Relaxed structures from a DFT study of SiMe3(NHSiMe3) adsorbed on Si(111), with one CH3 on each top Si atom

They can include metastable forms and reference structures, such as a clean host or a free molecule. Learned potentials proposed many of the starting structures, and made any amorphous part.

A slab (C15H55NSi56), relaxed in r2SCAN+rVV10 with the first 27 atoms held:
127
Lattice="11.531 0 0 -5.7655 9.9862 0 0 0 35" pbc="T T F"
H 1.919 1.111 5
H 5.762 1.111 5
H 9.606 1.111 5
H -0.003 4.44 5
H 3.841 4.44 5
H 7.684 4.44 5
H -1.925 7.769 5
H 1.919 7.769 5
H 5.762 7.769 5
Si 1.922 1.11 6.495
Si 5.766 1.11 6.495
Si 9.609 1.11 6.495
Si 0 4.438 6.495
Si 3.844 4.438 6.495
Si 7.687 4.438 6.495
Si -1.922 7.767 6.495
Si 1.922 7.767 6.495
Si 5.766 7.767 6.495
Si 0 0 7.28
Si 3.844 0 7.28
Si 7.687 0 7.28
Si -1.922 3.329 7.28
Si 1.922 3.329 7.28
Si 5.766 3.329 7.28
Si -3.844 6.657 7.28
Si 0 6.657 7.28
Si 3.844 6.657 7.28
Si -0.001 0.001 9.628
Si 3.844 0.001 9.629
Si 7.687 0.001 9.629
Si -1.923 3.329 9.628
Si 1.922 3.33 9.629
Si 5.765 3.33 9.629
Si 0 6.658 9.63
Si 3.844 6.657 9.629
Si 7.686 6.657 9.629
Si 0 2.22 10.412
Si 3.845 2.22 10.414
Si 7.686 2.22 10.415
Si -1.922 5.548 10.413
Si 1.923 5.549 10.416
Si 5.765 5.548 10.417
Si -3.844 8.876 10.412
Si 0.001 8.877 10.415
Si 3.844 8.876 10.413
Si -0.003 2.22 12.76
Si 3.844 2.219 12.764
Si 7.685 2.218 12.765
Si -1.923 5.546 12.763
Si 1.923 5.548 12.766
Si 5.764 5.544 12.769
Si -3.845 8.873 12.761
Si 0.001 8.876 12.765
Si 3.843 8.874 12.762
Si 1.92 1.108 13.543
Si 9.608 1.107 13.549
Si 5.764 1.108 13.559
Si 0 4.439 13.553
Si 3.843 4.436 13.562
Si 7.688 4.437 13.559
Si -1.921 7.765 13.55
Si 1.923 7.766 13.558
Si 5.765 7.765 13.554
C 1.923 1.118 15.447
C 5.765 1.111 15.467
C 9.611 1.118 15.453
C 0.006 4.449 15.458
C 3.844 4.437 15.469
C 7.693 4.441 15.466
C -1.919 7.773 15.455
C 1.931 7.774 15.466
C 5.768 7.783 15.46
H 2.562 0.328 15.845
H 0.914 0.967 15.839
H 8.6 1.007 15.849
H 2.294 2.072 15.827
H 10.019 2.057 15.832
H 0.401 5.391 15.842
H -1.516 8.713 15.838
H 2.348 8.708 15.85
H 6.165 8.73 15.83
H 6.369 0.29 15.858
H 10.218 0.305 15.855
H 4.752 1.001 15.858
H 6.174 2.046 15.855
H 0.627 3.642 15.851
H 4.438 3.609 15.862
H 8.305 3.625 15.856
H -1 4.318 15.859
H 2.831 4.337 15.862
H 6.682 4.321 15.859
H 4.264 5.366 15.858
H 8.095 5.378 15.854
H -1.309 6.959 15.851
H 2.534 6.953 15.858
H 6.387 6.98 15.865
H -2.929 7.659 15.851
H 0.92 7.669 15.862
H 4.758 7.664 15.858
H 0.162 2.173 17.789
H -4.072 9.219 17.827
H 2.562 2.186 18.237
H -1.452 2.728 18.218
H 5.099 9.215 18.181
H -2.472 8.657 18.289
H 3.472 9.794 18.529
H 4.176 1.562 18.574
C -0.475 2.459 18.63
C -3.453 8.936 18.682
C 3.216 1.822 19.032
C 4.439 9.558 18.982
H -0.04 3.353 19.084
H -3.901 8.05 19.137
H 3.388 2.651 19.723
H 4.296 8.721 19.669
Si 2.465 0.349 19.913
Si 10.904 1.066 19.869
N 0.912 0.721 20.588
H 8.751 1.785 20.864
H -1.181 9.595 20.965
C 9.749 1.565 21.251
C -2.186 9.828 21.325
H 0.915 0.8 21.596
H 10.106 2.459 21.767
H -2.569 8.941 21.836
H 9.645 0.767 21.99
H 3.674 0.641 22.064

A slab (C15H55NSi56), relaxed in r2SCAN+rVV10 with the first 27 atoms held:
127
Lattice="11.531 0 0 -5.7655 9.9862 0 0 0 35" pbc="T T F"
H 1.919 1.111 5
H 5.762 1.111 5
H 9.606 1.111 5
H -0.003 4.44 5
H 3.841 4.44 5
H 7.684 4.44 5
H -1.925 7.769 5
H 1.919 7.769 5
H 5.762 7.769 5
Si 1.922 1.11 6.495
Si 5.766 1.11 6.495
Si 9.609 1.11 6.495
Si 0 4.438 6.495
Si 3.844 4.438 6.495
Si 7.687 4.438 6.495
Si -1.922 7.767 6.495
Si 1.922 7.767 6.495
Si 5.766 7.767 6.495
Si 0 0 7.28
Si 3.844 0 7.28
Si 7.687 0 7.28
Si -1.922 3.329 7.28
Si 1.922 3.329 7.28
Si 5.766 3.329 7.28
Si -3.844 6.657 7.28
Si 0 6.657 7.28
Si 3.844 6.657 7.28
Si 0 0 9.628
Si 3.844 0 9.628
Si 7.687 0.002 9.628
Si -1.922 3.328 9.629
Si 1.922 3.328 9.629
Si 5.765 3.328 9.629
Si -3.844 6.657 9.629
Si 0 6.657 9.629
Si 3.843 6.657 9.629
Si 0.001 2.219 10.415
Si 3.844 2.218 10.416
Si 7.688 2.22 10.416
Si -1.921 5.546 10.414
Si 1.922 5.546 10.415
Si 5.766 5.547 10.413
Si -3.843 8.876 10.411
Si 0.002 8.877 10.412
Si 3.843 8.877 10.413
Si 0.002 2.217 12.765
Si 3.846 2.217 12.766
Si 7.689 2.219 12.768
Si -1.92 5.545 12.764
Si 1.923 5.544 12.765
Si 5.765 5.544 12.763
Si -3.839 8.875 12.759
Si 0.005 8.877 12.76
Si 3.843 8.876 12.762
Si -1.915 7.766 13.546
Si 5.768 7.766 13.542
Si 1.925 1.106 13.555
Si 5.768 1.107 13.558
Si 9.611 1.109 13.555
Si 0.002 4.435 13.558
Si 3.845 4.435 13.558
Si 7.689 4.439 13.558
Si 1.923 7.763 13.553
C -1.922 7.763 15.449
C 5.751 7.769 15.446
C 1.913 1.098 15.462
C 5.766 1.106 15.465
C 9.607 1.119 15.462
C -0.001 4.435 15.465
C 3.843 4.435 15.463
C 7.678 4.449 15.466
C 1.918 7.768 15.458
H 0.893 1.004 15.839
H 8.593 1 15.848
H 10.007 2.058 15.847
H 6.662 4.335 15.848
H -1.313 6.948 15.844
H -2.936 7.637 15.83
H 4.735 7.612 15.814
H 0.905 7.652 15.847
H 2.319 8.705 15.847
H 6.107 8.724 15.839
H 2.497 0.264 15.857
H 6.375 0.289 15.857
H 10.214 0.306 15.865
H 4.753 0.986 15.854
H 2.332 2.022 15.864
H 6.167 2.043 15.856
H 0.597 3.61 15.858
H 4.449 3.617 15.857
H 8.283 3.633 15.866
H -1.016 4.33 15.853
H 2.83 4.319 15.854
H 0.414 5.366 15.856
H 4.249 5.369 15.856
H 8.079 5.388 15.854
H 2.526 6.954 15.857
H 6.382 6.978 15.854
H -1.53 8.7 15.85
H 3.977 8.554 17.78
H -4.115 8.277 17.89
H 4.955 6.395 18.071
H 0.618 0.405 18.207
H -3.06 6.928 18.295
H 2.853 9.815 18.265
H 6.081 5.083 18.411
H -0.53 1.689 18.575
C 3.475 8.999 18.642
C -3.668 7.73 18.724
C 5.478 5.871 18.874
C 0.056 0.878 19.017
H 2.818 8.239 19.071
H -3 8.417 19.248
H 4.722 5.393 19.501
H 0.783 1.321 19.702
Si 6.552 7.04 19.866
Si 4.714 9.633 19.891
N 5.621 8.322 20.571
H 9.01 1.345 20.944
H 7.965 5.279 20.887
C 9.595 0.494 21.302
C 7.361 6.106 21.268
H 5.607 8.301 21.582
H 3.142 9.797 21.808
H 6.617 5.683 21.948
H -3.51 6.754 21.851
H 10.301 0.873 22.045

A slab (C15H55NSi56), relaxed in r2SCAN+rVV10 with the first 27 atoms held:
127
Lattice="11.531 0 0 -5.7655 9.9862 0 0 0 35" pbc="T T F"
H 1.919 1.111 5
H 5.762 1.111 5
H 9.606 1.111 5
H -0.003 4.44 5
H 3.841 4.44 5
H 7.684 4.44 5
H -1.925 7.769 5
H 1.919 7.769 5
H 5.762 7.769 5
Si 1.922 1.11 6.495
Si 5.766 1.11 6.495
Si 9.609 1.11 6.495
Si 0 4.438 6.495
Si 3.844 4.438 6.495
Si 7.687 4.438 6.495
Si -1.922 7.767 6.495
Si 1.922 7.767 6.495
Si 5.766 7.767 6.495
Si 0 0 7.28
Si 3.844 0 7.28
Si 7.687 0 7.28
Si -1.922 3.329 7.28
Si 1.922 3.329 7.28
Si 5.766 3.329 7.28
Si -3.844 6.657 7.28
Si 0 6.657 7.28
Si 3.844 6.657 7.28
Si -0.001 0.001 9.629
Si 3.844 0.001 9.629
Si 7.686 -0.001 9.628
Si -1.922 3.328 9.629
Si 1.922 3.329 9.63
Si 5.765 3.33 9.629
Si -3.844 6.658 9.629
Si 0.001 6.658 9.628
Si 3.844 6.658 9.629
Si 0 2.219 10.416
Si 3.844 2.22 10.416
Si 7.687 2.218 10.413
Si -1.92 5.548 10.409
Si 1.923 5.548 10.416
Si 5.765 5.549 10.415
Si -3.844 8.878 10.412
Si 0 8.876 10.415
Si 3.843 8.877 10.415
Si -0.001 2.219 12.767
Si 3.844 2.219 12.767
Si 7.686 2.217 12.762
Si 1.924 5.548 12.767
Si 5.764 5.55 12.766
Si -1.918 5.55 12.756
Si -3.847 8.879 12.761
Si 0 8.876 12.765
Si 3.842 8.878 12.766
Si 7.692 4.439 13.54
Si -1.926 7.768 13.549
Si 1.922 1.11 13.558
Si 5.765 1.107 13.557
Si 9.608 1.11 13.559
Si 0.001 4.439 13.554
Si 3.846 4.437 13.56
Si 1.922 7.766 13.557
Si 5.765 7.77 13.555
C 7.706 4.421 15.443
C 1.926 1.106 15.464
C 5.76 1.103 15.463
C 9.607 1.115 15.466
C 0.003 4.444 15.461
C 3.848 4.444 15.467
C -1.93 7.745 15.455
C 1.919 7.772 15.463
C 5.775 7.774 15.459
H 8.364 3.631 15.811
H 6.706 4.23 15.835
H 0.423 5.373 15.85
H -1.353 6.895 15.823
H 6.409 6.973 15.845
H -2.945 7.652 15.847
H 0.904 7.664 15.849
H 6.16 8.719 15.847
H 2.528 0.282 15.852
H 6.383 0.298 15.857
H 10.201 0.288 15.86
H 0.913 0.996 15.857
H 4.749 0.965 15.85
H 8.592 1.014 15.857
H 2.339 2.038 15.855
H 6.143 2.046 15.857
H 10.027 2.044 15.855
H 0.598 3.617 15.855
H 4.464 3.634 15.863
H -1.012 4.344 15.851
H 2.838 4.32 15.86
H 4.244 5.385 15.853
H 8.054 5.371 15.855
H 2.517 6.95 15.863
H 4.772 7.628 15.863
H -1.491 8.655 15.867
H 2.328 8.705 15.853
H 6.056 5.497 17.629
H -0.273 6.846 17.726
H 7.497 2.667 17.85
H -2.191 4.718 18.236
C 6.014 5.538 18.718
H 0.482 5.569 18.685
C -0.05 6.523 18.744
H -2.813 8.269 18.701
C 7.25 2.751 18.911
H 6.237 2.36 19.041
H 5.027 5.18 19.025
H 6.093 6.59 19.008
N -2.571 5.108 19.09
H 0.634 7.258 19.177
H 7.936 2.103 19.462
Si 7.381 4.522 19.499
C -2.537 8.007 19.726
Si -1.607 6.382 19.768
H -1.936 8.823 20.133
H -3.458 7.956 20.313
C 7.149 4.606 21.352
C -1.129 6.017 21.54
H 6.174 4.192 21.623
H -0.612 5.058 21.617
H 7.175 5.634 21.721
H 7.916 4.039 21.884
H -0.455 6.791 21.915
H -1.992 5.984 22.207
